Relaxed structures from a DFT study of an ordered monolayer of the alkyne C12H5F17 (Si-H* + R-C≡CH → Si-CH=CHR*, R = 1H,1H,2H,2H-perfluorodecyl) on Si(111), with one H on each top Si atom

They can include metastable forms, forms that only their symmetry keeps from distorting, and reference structures, such as a clean host or a free molecule. Many lattices were held, and may come from another functional. Learned potentials proposed many of the starting structures, and made any amorphous part.

A slab (24 C, 34 F, 20 H and 30 Si atoms), relaxed in rev-vdW-DF2 with the first 15 atoms held:
108
Lattice="-7.6874 6.6574 0 -5.7655 -3.3287 0 0 0 48" pbc="T T F"
H -3.844 -2.219 1
H -9.609 1.11 1
H -5.766 1.11 1
H -1.922 1.11 1
H -7.687 4.438 1
Si -3.844 -2.219 2.496
Si -9.609 1.11 2.496
Si -5.766 1.11 2.496
Si -1.922 1.11 2.496
Si -7.687 4.438 2.496
Si -7.687 0 3.28
Si -3.844 0 3.28
Si 0 0 3.28
Si -9.609 3.329 3.28
Si -5.766 3.329 3.28
Si -7.695 0 5.635
Si -3.84 0.002 5.64
Si -9.606 3.332 5.638
Si -5.765 3.327 5.637
Si -7.691 6.651 5.635
Si -5.768 -1.112 6.403
Si -11.527 2.221 6.422
Si -7.685 2.219 6.432
Si -3.846 2.221 6.448
Si -9.609 5.547 6.452
Si -5.776 -1.091 8.747
Si -1.926 -1.105 8.822
Si -11.538 2.231 8.776
Si -7.678 2.236 8.791
Si -3.852 2.233 8.815
Si -3.873 -2.208 9.549
Si -9.607 1.14 9.559
Si -5.769 1.107 9.584
Si -1.914 1.127 9.564
Si -7.677 4.454 9.589
H -3.935 -2.224 11.059
H -1.872 1.147 11.075
H -9.611 1.16 11.071
C -5.74 0.847 11.441
C -7.56 4.385 11.456
H -6.404 0.053 11.815
H -4.218 2.225 11.94
H -6.589 4.071 11.874
H -9.555 4.901 11.952
C -4.885 1.428 12.301
C -8.563 4.607 12.323
H -5.053 -1.055 13.527
H -8.632 2.228 13.593
C -4.7 1.085 13.751
C -8.448 4.394 13.804
H -3.614 1.029 13.956
H -10.165 3.04 14.01
H -6.469 -0.149 14.118
H -7.387 4.402 14.102
C -5.372 -0.223 14.179
C -9.078 3.039 14.193
H -5.066 1.92 14.38
H -8.96 5.199 14.359
F -8.77 0.38 15.445
F -12.668 3.723 15.392
C -5.012 -0.573 15.608
F -3.637 -0.659 15.746
C -8.831 2.74 15.657
F -6.94 -1.96 15.755
F -10.745 1.338 15.775
F -7.469 2.708 15.902
C -5.611 -1.933 16.095
C -9.422 1.377 16.138
F -9.366 3.738 16.441
F -5.446 0.421 16.457
F -3.335 2.06 17.519
F -7.174 5.406 17.48
C -5.479 -2.211 17.635
F -1.532 -0.413 17.733
C -9.307 1.099 17.679
F -5.375 2.914 17.774
F -4.163 -2.089 17.971
F -7.993 1.206 18.028
C -4.068 3.025 18.149
C -7.913 6.367 18.108
F -6.201 -1.258 18.295
F -10.025 2.061 18.33
F -3.818 0.409 19.545
F -7.669 3.754 19.506
C -3.971 2.789 19.702
C -7.812 6.136 19.662
F -5.832 1.299 19.85
F -9.678 4.651 19.821
F -12.266 2.907 20.024
F -8.427 -0.438 20.07
C -8.356 4.744 20.149
C -4.513 1.396 20.185
F -0.839 0.453 20.296
F -4.69 3.762 20.334
F -4.31 -1.252 21.619
F -8.151 2.096 21.593
C -4.389 1.152 21.73
C -8.225 4.502 21.693
F -6.273 -0.329 21.984
F -10.112 3.024 21.952
F -3.076 1.205 22.094
F -6.91 4.55 22.05
C -4.949 -0.225 22.222
C -8.788 3.127 22.191
F -5.074 2.126 22.399
F -8.903 5.479 22.364
F -8.582 3.045 23.526
F -4.742 -0.314 23.556

A slab (24 C, 34 F, 20 H and 30 Si atoms), relaxed in rev-vdW-DF2 with the first 15 atoms held:
108
Lattice="-7.6874 6.6574 0 -5.7655 -3.3287 0 0 0 48" pbc="T T F"
H -3.844 -2.219 1
H -9.609 1.11 1
H -5.766 1.11 1
H -1.922 1.11 1
H -7.687 4.438 1
Si -3.844 -2.219 2.496
Si -9.609 1.11 2.496
Si -5.766 1.11 2.496
Si -1.922 1.11 2.496
Si -7.687 4.438 2.496
Si -7.687 0 3.28
Si -3.844 0 3.28
Si 0 0 3.28
Si -9.609 3.329 3.28
Si -5.766 3.329 3.28
Si -7.691 -0.006 5.636
Si -3.845 0.004 5.636
Si -0.001 0 5.638
Si -9.618 3.326 5.635
Si -5.764 3.331 5.64
Si -5.763 -1.107 6.427
Si -1.924 -1.111 6.42
Si -11.536 2.219 6.45
Si -7.689 2.217 6.408
Si -3.845 2.219 6.448
Si -5.771 -1.097 8.782
Si -1.919 -1.094 8.772
Si -11.538 2.234 8.818
Si -7.691 2.239 8.754
Si -3.848 2.225 8.815
Si -3.84 -2.19 9.563
Si -9.597 1.128 9.556
Si -5.788 1.122 9.56
Si -1.915 1.12 9.574
Si -7.698 4.445 9.575
H -3.837 -2.175 11.076
H -9.552 1.147 11.067
H -5.835 1.114 11.07
C -1.821 1.019 11.437
C -7.759 4.238 11.435
H -8.609 3.647 11.811
H -0.947 0.489 11.851
H -11.734 1.907 11.946
H -3.644 1.978 11.943
C -2.744 1.461 12.307
C -6.82 4.642 12.308
H -3.749 -0.669 13.596
H -7.899 2.479 13.666
C -2.672 1.228 13.785
C -6.777 4.347 13.779
H -1.681 0.823 14.048
H -5.782 3.922 14.016
H -4.772 0.692 14.128
C -3.772 0.239 14.223
H -8.867 3.874 14.213
H -2.802 2.173 14.342
C -7.872 3.399 14.272
H -6.818 5.297 14.346
F -9.06 1.116 15.467
F -4.491 -2.366 15.585
C -3.56 -0.179 15.662
C -7.627 3.003 15.712
F -2.335 -0.817 15.783
F -6.447 2.273 15.811
F -5.878 -0.666 15.858
C -4.65 -1.153 16.215
C -8.757 2.136 16.343
F -3.525 0.931 16.48
F -9.87 2.921 16.467
F -7.483 4.125 16.493
F -7.691 0.361 17.508
C -8.403 1.503 17.735
F -6.739 -2.455 17.762
C -4.615 -1.349 17.774
F -4.827 3.897 17.804
F -12.588 2.963 17.9
F -3.322 -1.585 18.145
C -5.49 -2.538 18.311
F -5.033 -0.184 18.346
F -7.627 2.374 18.438
C -9.648 1.137 18.61
F -3.376 2.224 19.234
F -10.146 2.284 19.157
C -9.309 0.137 19.77
F -8.169 5.071 19.769
C -5.649 -2.576 19.874
F -2.086 -0.111 20.17
F -6.223 -1.413 20.289
F -5.877 3.43 20.278
C -0.78 -0.424 20.417
F -8.142 0.535 20.358
F -12.09 3.981 20.428
C -4.652 3.399 20.879
F -4.922 1.029 21.03
F -10.284 1.165 21.681
C -4.577 2.119 21.772
F -9.492 3.908 21.905
C -8.302 5.992 21.958
F -3.293 1.974 22.219
F -7.094 5.404 22.187
F -2.914 -0.983 22.606
F -0.652 0.531 22.615
F -6.804 2.311 22.645
C -9.395 5.069 22.591
C -5.517 2.13 23.022
F -5.413 0.934 23.645
F -5.172 3.1 23.893
F -9.038 4.792 23.865

A slab (24 C, 34 F, 20 H and 30 Si atoms), relaxed in rev-vdW-DF2 with the first 15 atoms held:
108
Lattice="-7.6874 6.6574 0 -5.7655 -3.3287 0 0 0 48" pbc="T T F"
H -3.844 -2.219 1
H -9.609 1.11 1
H -5.766 1.11 1
H -1.922 1.11 1
H -7.687 4.438 1
Si -3.844 -2.219 2.496
Si -9.609 1.11 2.496
Si -5.766 1.11 2.496
Si -1.922 1.11 2.496
Si -7.687 4.438 2.496
Si -7.687 0 3.28
Si -3.844 0 3.28
Si 0 0 3.28
Si -9.609 3.329 3.28
Si -5.766 3.329 3.28
Si -7.683 0.004 5.63
Si -3.841 -0.006 5.64
Si -0.005 -0.001 5.642
Si -9.608 3.329 5.64
Si -5.767 3.325 5.632
Si -5.768 -1.107 6.438
Si -11.532 2.214 6.421
Si -7.686 2.218 6.434
Si -3.835 2.221 6.408
Si -9.608 5.544 6.453
Si -5.788 -1.11 8.799
Si -11.54 2.202 8.774
Si -7.683 2.227 8.794
Si -3.852 2.217 8.755
Si -9.613 5.54 8.823
Si -9.607 1.104 9.545
Si -11.554 4.419 9.538
Si -5.759 1.111 9.569
Si -1.945 1.11 9.579
Si -7.681 4.44 9.606
H -11.599 4.368 11.044
H -9.621 1.082 11.057
H -1.95 1.136 11.089
C -5.502 1.266 11.417
C -7.608 4.357 11.485
H -5.436 2.299 11.796
H -9.669 4.022 11.812
H -5.265 -0.77 11.966
H -6.621 4.44 11.967
C -5.213 0.28 12.282
C -8.673 4.11 12.268
H -8.735 1.712 13.524
C -4.791 0.523 13.699
C -8.636 3.888 13.75
H -3.748 0.185 13.845
H -10.313 2.483 13.84
H -4.789 1.607 13.893
C -9.241 2.51 14.095
H -7.6 3.956 14.119
F -4.996 -2.406 14.249
H -6.704 -0.352 14.316
H -9.224 4.668 14.268
C -5.704 -0.162 14.738
C -5.159 -1.47 15.266
F -8.914 -0.156 15.389
F -5.18 4.036 15.537
H -5.844 0.498 15.604
C -9.086 2.205 15.57
F -1.462 0.799 15.681
F -3.91 -1.28 15.816
F -7.742 2.209 15.904
C -9.663 0.817 16.009
C -6.111 -2.087 16.346
F -9.692 3.18 16.331
F -7.135 5.705 16.396
F -6.475 -1.069 17.19
C -13.246 3.405 17.231
F -3.513 1.525 17.442
F -5.613 2.219 17.518
C -9.669 0.555 17.559
F -1.921 -0.911 17.672
F -12.136 3.851 17.883
F -8.409 0.777 18.03
C -4.354 2.441 18.001
F -10.519 1.455 18.131
C -0.808 -0.458 18.312
F -7.6 3.992 18.432
F -1.145 0.589 19.124
C -7.945 5.046 19.228
F -4.015 -0.138 19.444
F -6.107 0.579 19.576
C -4.371 2.224 19.562
F -10.067 4.039 19.672
F -6.84 5.506 19.88
C -4.834 0.791 20.018
F -3.113 2.442 20.042
F -5.216 3.139 20.116
C -8.966 4.533 20.309
F -8.039 2.338 20.503
F -9.335 5.588 21.095
C -8.417 3.413 21.255
F -4.679 -1.844 21.426
C -4.814 0.564 21.57
F -10.511 2.321 21.729
F -6.664 -0.965 21.761
F -7.339 3.891 21.94
C -5.348 -0.837 22.031
F -3.536 0.688 22.027
F -5.592 1.504 22.182
C -9.435 2.881 22.319
F -8.809 1.935 23.059
F -9.846 3.87 23.142
F -5.168 -0.939 23.367

A slab (12 C, 17 F, 11 H and 18 Si atoms), relaxed in rev-vdW-DF2 with the first 9 atoms held:
58
Lattice="-5.7655 3.3287 0 -5.7655 -3.3287 0 0 0 48" pbc="T T F"
H -3.844 -2.219 1
H -5.766 1.11 1
H -1.922 1.11 1
Si -3.844 -2.219 2.496
Si -5.766 1.11 2.496
Si -1.922 1.11 2.496
Si -7.687 0 3.28
Si -3.844 0 3.28
Si 0 0 3.28
Si -7.687 0.004 5.634
Si -3.842 -0.004 5.636
Si -0.005 -0.001 5.639
Si -5.768 -1.107 6.428
Si -1.924 -1.111 6.448
Si -3.842 2.218 6.415
Si -9.602 -1.081 8.765
Si -5.766 -1.092 8.784
Si -1.925 -1.1 8.816
Si -7.691 -2.199 9.561
Si -3.86 -2.202 9.584
Si -5.743 1.131 9.553
H -7.693 -2.206 11.071
H -5.694 1.133 11.064
C -9.73 0.976 11.452
H -7.742 0.319 11.766
H -4.94 -2.176 11.934
C -8.726 0.514 12.216
H -8.9 -0.967 13.72
F -1.329 -0.606 13.698
C -8.853 0.139 13.66
H -6.717 0.223 14.127
H -9.803 0.512 14.071
C -7.678 0.554 14.554
C -7.572 2.047 14.807
F -3.04 -0.733 15.105
F -5.984 -2.087 15.433
H -7.787 0.062 15.531
F -5.372 1.861 15.659
C -6.612 2.339 16.007
C -6.449 -2.836 16.482
F -1.909 0.97 16.845
F -7.076 1.618 17.077
F -4.927 -0.38 17.291
F -9.97 0.302 17.256
C -5.449 -2.663 17.692
C -5.359 -1.21 18.282
F -6.605 -0.82 18.685
F -5.831 3.162 18.701
F -3.699 1.167 19.036
F -3.162 -1.557 19.179
C -4.393 -1.074 19.519
C -4.212 0.394 20.037
F -5.428 0.888 20.41
F -4.893 -1.823 20.546
F -2.004 0.126 20.96
C -3.25 0.553 21.262
F -8.956 -1.461 21.578
F -3.702 -0.13 22.335

A slab (12 C, 17 F, 11 H and 18 Si atoms), relaxed in rev-vdW-DF2 with the first 9 atoms held:
58
Lattice="-5.7655 3.3287 0 -5.7655 -3.3287 0 0 0 48" pbc="T T F"
H -3.844 -2.219 1
H -5.766 1.11 1
H -1.922 1.11 1
Si -3.844 -2.219 2.496
Si -5.766 1.11 2.496
Si -1.922 1.11 2.496
Si -7.687 0 3.28
Si -3.844 0 3.28
Si 0 0 3.28
Si -5.765 -3.326 5.638
Si -7.686 -0.004 5.635
Si -3.85 -0.002 5.636
Si -1.925 -1.111 6.414
Si -3.843 2.218 6.428
Si -5.767 -1.11 6.45
Si -5.761 -1.122 8.819
Si -7.672 2.199 8.764
Si -3.841 2.206 8.784
Si -9.59 1.094 9.561
Si -5.755 1.102 9.582
Si -1.928 1.08 9.555
H -1.964 1.042 11.064
H -9.578 1.091 11.072
C -5.883 1.262 11.441
H -5.898 2.292 11.837
H -6.101 -0.78 11.972
C -6.096 0.264 12.316
H -8.551 0.411 13.216
C -6.428 0.485 13.762
C -7.898 0.087 14.043
H -6.281 1.55 14.007
H -8.003 -1.005 14.153
H -5.764 -0.103 14.418
F -4.915 -2.772 14.716
F -2.659 -1.19 15.113
C -8.387 0.765 15.305
C -9.813 0.322 15.763
F -4.012 2.301 15.987
F -7.514 0.527 16.344
F -6.915 -2.59 16.58
F -4.752 -0.952 16.732
C -4.606 -2.277 17.039
C -5.99 -2.803 17.566
F -5.896 2.515 17.806
F -9.453 0.926 18.039
F -3.037 0.877 18.418
F -6.557 -0.762 18.674
C -6.481 -2.105 18.89
C -2.112 0.725 19.412
F -2.011 -0.599 19.727
F -5.559 -2.349 19.869
F -4.97 0.997 20.324
F -8.605 -0.527 20.361
C -2.639 1.49 20.677
C -3.991 0.947 21.254
F -7.477 -1.918 21.675
F -3.862 -0.324 21.69
F -4.348 1.728 22.298

A slab (12 C, 17 F, 11 H and 18 Si atoms), relaxed in rev-vdW-DF2 with the first 9 atoms held:
58
Lattice="-5.7655 3.3287 0 -5.7655 -3.3287 0 0 0 48" pbc="T T F"
H -3.844 -2.219 1
H -5.766 1.11 1
H -1.922 1.11 1
Si -3.844 -2.219 2.496
Si -5.766 1.11 2.496
Si -1.922 1.11 2.496
Si -7.687 0 3.28
Si -3.844 0 3.28
Si 0 0 3.28
Si -11.529 0 5.633
Si -7.686 -0.001 5.638
Si -3.842 -0.001 5.638
Si -5.764 -1.112 6.433
Si -7.682 2.219 6.432
Si -3.845 2.219 6.43
Si -5.766 -1.123 8.792
Si -7.669 2.204 8.79
Si -3.86 2.203 8.788
Si -9.597 1.101 9.548
Si -5.764 1.076 9.604
Si -1.936 1.102 9.553
H -9.568 1.13 11.059
H -1.969 1.136 11.063
C -5.775 1.092 11.487
H -5.863 3.193 11.589
H -5.748 0.148 12.053
C -5.839 2.254 12.16
H -4.498 -2.552 13.294
C -5.906 2.46 13.642
H -1.12 -0.413 13.878
C -10.55 0.09 14.108
H -5.855 1.504 14.187
H -9.648 -0.472 14.395
F -3.708 -0.631 14.808
F -6.286 -1.568 14.887
C -5.232 -2.387 15.275
C -4.104 -1.461 15.835
F -8.809 1.07 16.171
F -5.696 -3.179 16.302
F -2.935 1.189 16.644
F -5.504 0.263 16.692
C -4.485 -0.568 17.069
C -3.314 0.322 17.632
F -2.261 -0.484 17.947
F -4.923 -1.385 18.069
F -7.851 -0.45 18.489
F -4.751 1.96 18.61
C -3.694 1.154 18.915
C -8.294 -1.28 19.479
F -7.271 -2.096 19.868
F -4.064 0.284 19.901
F -9.685 0.476 20.333
F -7.052 1.339 20.373
C -8.697 -0.388 20.705
C -7.534 0.479 21.297
F -9.16 -1.186 21.71
F -6.525 -0.295 21.748
F -8.028 1.194 22.332

A slab (24 C, 34 F, 24 H and 42 Si atoms), relaxed in rev-vdW-DF2 with the first 21 atoms held:
124
Lattice="-9.6092 9.9862 0 -5.7655 -3.3287 0 0 0 48" pbc="T T F"
H -3.844 -2.219 1
H -9.609 1.11 1
H -5.766 1.11 1
H -1.922 1.11 1
H -11.531 4.438 1
H -7.687 4.438 1
H -9.609 7.767 1
Si -3.844 -2.219 2.496
Si -9.609 1.11 2.496
Si -5.766 1.11 2.496
Si -1.922 1.11 2.496
Si -11.531 4.438 2.496
Si -7.687 4.438 2.496
Si -9.609 7.767 2.496
Si -7.687 0 3.28
Si -3.844 0 3.28
Si 0 0 3.28
Si -9.609 3.329 3.28
Si -5.766 3.329 3.28
Si -11.531 6.657 3.28
Si -7.687 6.657 3.28
Si -7.683 -0.003 5.638
Si -3.845 -0.001 5.635
Si -9.606 3.334 5.636
Si -5.762 3.329 5.636
Si -15.366 6.658 5.634
Si -11.52 6.653 5.635
Si -7.684 6.653 5.637
Si -5.766 -1.111 6.442
Si -1.921 -1.107 6.408
Si -7.69 2.221 6.424
Si -3.844 2.22 6.43
Si -13.446 5.547 6.421
Si -5.76 5.55 6.429
Si -9.604 5.549 6.453
Si -5.762 -1.123 8.806
Si -7.69 2.224 8.778
Si -3.844 2.219 8.788
Si -13.434 5.537 8.77
Si -9.608 5.549 8.822
Si -5.753 5.556 8.786
Si -11.537 8.867 8.754
Si -5.776 1.116 9.546
Si -1.935 1.093 9.55
Si -9.611 7.791 9.544
Si -9.606 1.11 9.561
Si -11.532 4.433 9.602
Si -7.668 4.442 9.56
Si -13.444 7.749 9.567
H -9.639 7.873 11.044
H -9.595 1.1 11.072
H -1.956 1.078 11.061
H -5.802 1.17 11.055
H -7.616 4.414 11.067
C -13.317 7.83 11.432
C -11.619 4.462 11.478
H -5.599 -1.276 11.784
H -12.553 4.846 11.913
H -12.368 7.517 11.892
H -9.689 3.709 11.959
C -4.648 -1.611 12.222
C -10.647 4.096 12.333
F -8.806 6.301 12.761
H -4.821 0.808 13.09
H -3.115 0.412 13.373
F -10.785 6.955 13.551
C -4.474 -1.268 13.673
C -4.14 0.238 13.742
C -10.786 4.2 13.826
C -9.558 6.416 13.916
F -8.327 8.459 13.917
H -3.664 -1.857 14.13
H -11.772 4.617 14.064
H -5.405 -1.465 14.232
F -4.43 2.983 14.168
H -10.744 3.192 14.277
H -8.719 4.567 14.502
C -9.712 5.046 14.541
C -8.844 7.517 14.766
F -2.466 2.37 15.01
C -4.264 0.815 15.13
F -10.525 9.166 15.103
C -3.825 2.31 15.201
F -7.805 6.924 15.449
F -9.074 1.729 15.524
F -5.577 0.754 15.569
H -9.983 5.153 15.601
C -9.742 8.283 15.791
F -3.504 0.103 16.037
F -13.612 6.344 16.239
F -10.552 7.391 16.438
C -4.18 3.062 16.527
F -5.519 3.347 16.514
F -6.115 -2.096 16.723
C -9.158 1.078 16.727
C -8.911 9.082 16.863
F -7.899 0.793 17.158
F -10.919 2.636 17.164
F -8.214 3.702 17.208
C -5.891 -3.121 17.597
F -3.914 2.255 17.593
C -9.838 2.045 17.762
F -8.44 8.202 17.796
F -1.322 -0.325 17.98
F -10.268 5.115 18.069
C -8.885 3.178 18.279
F -5.317 -0.195 18.46
F -13.451 7.605 18.598
F -4.499 4.644 18.832
C -5.171 -2.54 18.868
C -9.628 4.352 19.004
F -7.981 2.637 19.146
F -7.637 5.69 19.054
F -7.116 -1.21 19.287
C -5.749 -1.156 19.321
C -8.686 5.301 19.817
F -10.555 3.843 19.865
F -14.916 6.554 19.893
F -9.385 6.397 20.188
C -5.331 -0.713 20.76
F -3.989 -0.789 20.909
F -5.718 0.57 20.944
F -8.221 4.69 20.925
F -5.924 -1.478 21.7

A slab (24 C, 34 F, 24 H and 42 Si atoms), relaxed in rev-vdW-DF2 with the first 21 atoms held:
124
Lattice="-9.6092 3.3287 0 -7.6873 -6.6574 0 0 0 48" pbc="T T F"
H -9.609 -5.548 1
H -15.375 -2.219 1
H -11.531 -2.219 1
H -7.687 -2.219 1
H -3.844 -2.219 1
H -9.609 1.11 1
H -5.766 1.11 1
Si -9.609 -5.548 2.496
Si -15.375 -2.219 2.496
Si -11.531 -2.219 2.496
Si -7.687 -2.219 2.496
Si -3.844 -2.219 2.496
Si -9.609 1.11 2.496
Si -5.766 1.11 2.496
Si -13.453 -3.329 3.28
Si -9.609 -3.329 3.28
Si -5.766 -3.329 3.28
Si -11.531 0 3.28
Si -7.687 0 3.28
Si -3.844 0 3.28
Si 0 0 3.28
Si -13.452 -3.329 5.637
Si -9.61 -3.333 5.643
Si -5.766 -3.334 5.634
Si -11.531 0.002 5.635
Si -7.689 -0.002 5.632
Si -3.843 0.001 5.638
Si -0.002 0.001 5.638
Si -11.535 -4.441 6.446
Si -7.685 -4.441 6.445
Si -13.451 -1.11 6.427
Si -9.611 -1.11 6.429
Si -5.766 -1.116 6.415
Si -1.923 -1.111 6.437
Si -7.689 2.216 6.42
Si -11.537 -4.435 8.813
Si -7.68 -4.436 8.811
Si -13.46 -1.107 8.783
Si -9.611 -1.099 8.786
Si -5.765 -1.101 8.765
Si -1.927 -1.111 8.798
Si -7.683 2.225 8.773
Si -9.608 -5.55 9.567
Si -15.368 -2.224 9.585
Si -11.533 -2.206 9.56
Si -7.687 -2.205 9.551
Si -3.855 -2.218 9.563
Si -9.604 1.119 9.559
Si -5.775 1.106 9.575
H -9.603 -5.565 11.077
H -11.526 -2.185 11.07
H -7.692 -2.172 11.062
H -3.864 -2.216 11.072
H -9.6 1.111 11.07
C -5.858 0.938 11.438
C -15.254 -2.304 11.453
H -6.712 0.356 11.817
H -11.781 -4.678 11.948
H -14.408 -2.886 11.854
H -7.35 -4.491 11.984
C -6.486 -5.072 12.337
C -4.948 1.395 12.315
C -6.348 -5.196 13.826
H -6.035 -0.705 13.795
C -4.948 1.181 13.801
H -9.722 3.161 13.929
H -15.054 -2.452 14.067
H -7.057 0.714 14.134
H -3.966 0.76 14.091
H -8.477 -5.229 14.333
H -12.687 -4.496 14.31
H -6.226 -4.198 14.282
C -6.064 0.268 14.311
C -7.588 -5.873 14.439
F -7.037 -2.07 15.617
F -1.39 -1.161 15.836
C -5.927 0.019 15.799
C -7.383 -6.167 15.913
F -15.961 -3.748 16.076
F -4.706 -0.57 16.078
F -8.243 -0.306 16.217
C -7.03 -0.923 16.378
F -5.968 1.214 16.484
F -9.628 -5.801 16.594
F -7.02 -5.021 16.585
C -0.961 -0.106 16.604
F -8.603 -2.942 17.702
C -6.852 -1.333 17.883
F -5.833 -2.241 17.959
F -2.946 -1.586 17.989
F -9.635 1.568 18.033
C -0.766 -0.613 18.073
C -8.125 -1.975 18.539
F -6.514 -0.223 18.599
F -9.077 -1.01 18.687
F -7.768 -6.326 18.778
C -2.106 -0.921 18.832
F -2.685 0.262 19.194
F -11.373 0.223 19.727
F -7.138 -3.756 19.796
F -10.071 -3.521 19.898
C -7.858 -2.608 19.953
C -11.515 1.523 20.119
F -4.273 -1.766 20.416
C -9.172 -2.94 20.746
F -7.13 -1.726 20.696
F -10.381 1.92 20.765
C -3.106 -1.729 21.124
F -9.703 -1.775 21.22
F -8.718 -5.162 21.491
F -13.217 -0.694 21.559
F -3.041 -0.548 21.804
C -8.944 -3.904 21.959
C -12.737 0.428 22.166
F -11.302 -4.218 22.301
F -11.467 0.185 22.607
F -7.848 -3.492 22.665
C -10.146 -3.978 22.96
F -5.239 -2.184 23.05
C -4.015 -2.622 23.423
F -10.268 -2.829 23.658
F -9.922 -4.987 23.831
F -13.766 -0.443 24.119
F -3.444 -1.701 24.227

A slab (24 C, 34 F, 24 H and 42 Si atoms), relaxed in rev-vdW-DF2 with the first 21 atoms held:
124
Lattice="-9.6092 9.9862 0 -5.7655 -3.3287 0 0 0 48" pbc="T T F"
H -3.844 -2.219 1
H -9.609 1.11 1
H -5.766 1.11 1
H -1.922 1.11 1
H -11.531 4.438 1
H -7.687 4.438 1
H -9.609 7.767 1
Si -3.844 -2.219 2.496
Si -9.609 1.11 2.496
Si -5.766 1.11 2.496
Si -1.922 1.11 2.496
Si -11.531 4.438 2.496
Si -7.687 4.438 2.496
Si -9.609 7.767 2.496
Si -7.687 0 3.28
Si -3.844 0 3.28
Si 0 0 3.28
Si -9.609 3.329 3.28
Si -5.766 3.329 3.28
Si -11.531 6.657 3.28
Si -7.687 6.657 3.28
Si -5.76 -3.326 5.638
Si -7.68 -0.005 5.639
Si -3.84 -0.002 5.641
Si -9.605 3.336 5.631
Si -5.761 3.325 5.632
Si -11.525 6.657 5.639
Si -7.689 6.66 5.637
Si -1.918 -1.107 6.43
Si -7.691 2.221 6.416
Si -3.842 2.221 6.432
Si -13.451 5.552 6.431
Si -5.762 5.55 6.404
Si -5.761 -1.11 6.451
Si -9.609 5.55 6.45
Si -5.754 5.571 8.748
Si -5.757 -1.115 8.82
Si -7.69 2.225 8.768
Si -3.841 2.233 8.791
Si -13.452 5.557 8.787
Si -9.608 5.551 8.818
Si -11.537 8.87 8.786
Si -5.775 1.13 9.544
Si -7.655 4.445 9.53
Si -9.615 1.131 9.554
Si -1.934 1.107 9.566
Si -11.547 4.445 9.579
Si -13.446 7.761 9.608
Si -9.607 7.783 9.568
H -7.557 4.418 11.037
H -9.615 1.136 11.065
H -1.957 1.105 11.076
H -5.813 1.198 11.05
H -9.599 7.804 11.076
C -11.534 4.264 11.442
C -3.711 -2.135 11.477
H -9.574 5.001 11.687
H -5.529 -1.102 11.774
H -12.4 3.794 11.936
H -12.408 7.462 11.955
C -4.616 -1.499 12.24
C -10.438 4.528 12.173
H -4.846 0.914 13.097
H -3.156 0.582 13.525
H -9.654 3.178 13.589
C -10.207 4.136 13.6
F -10.34 7.135 13.584
C -4.47 -1.157 13.693
C -4.201 0.362 13.8
H -8.422 5.374 13.843
H -11.158 3.937 14.121
H -3.649 -1.724 14.158
H -5.402 -1.4 14.234
F -4.747 3.092 14.276
C -9.34 5.118 14.4
C -10.057 6.41 14.731
F -8.208 7.885 14.916
C -4.47 0.911 15.181
F -2.775 2.584 15.167
C -4.13 2.43 15.312
H -9.032 4.655 15.347
F -11.272 6.148 15.332
F -10.718 9.184 15.43
F -5.811 0.768 15.505
F -9.591 1.874 15.729
C -9.218 7.344 15.671
F -3.749 0.224 16.134
F -14.057 6.793 16.348
C -10.024 8.481 16.382
C -4.573 3.116 16.649
F -5.932 3.282 16.614
F -8.643 6.576 16.651
C -9.673 1.185 16.91
F -6.602 -1.824 16.998
F -10.906 7.888 17.235
C -9.156 9.5 17.202
F -5.781 5.938 17.284
F -8.414 0.987 17.389
F -8.79 3.739 17.586
F -4.249 2.312 17.699
C -6.146 -2.702 17.941
C -10.473 2.067 17.934
F -10.978 5.121 18.076
F -14.203 5.477 18.135
F -5.921 0.317 18.442
F -4.08 -1.623 18.508
F -1.451 0.071 18.573
C -9.614 3.229 18.554
C -5.312 -1.913 19.015
F -5.158 4.607 18.95
C -10.48 4.403 19.121
C -5.99 -0.576 19.465
F -8.547 5.787 19.476
F -8.842 2.719 19.555
F -7.304 -0.813 19.763
F -11.52 3.885 19.84
F -5.159 -2.711 20.114
C -9.706 5.393 20.054
F -10.478 6.482 20.266
F -4.011 0.27 20.53
C -5.34 0.104 20.714
F -5.911 1.319 20.884
F -9.431 4.819 21.243
F -5.543 -0.626 21.831
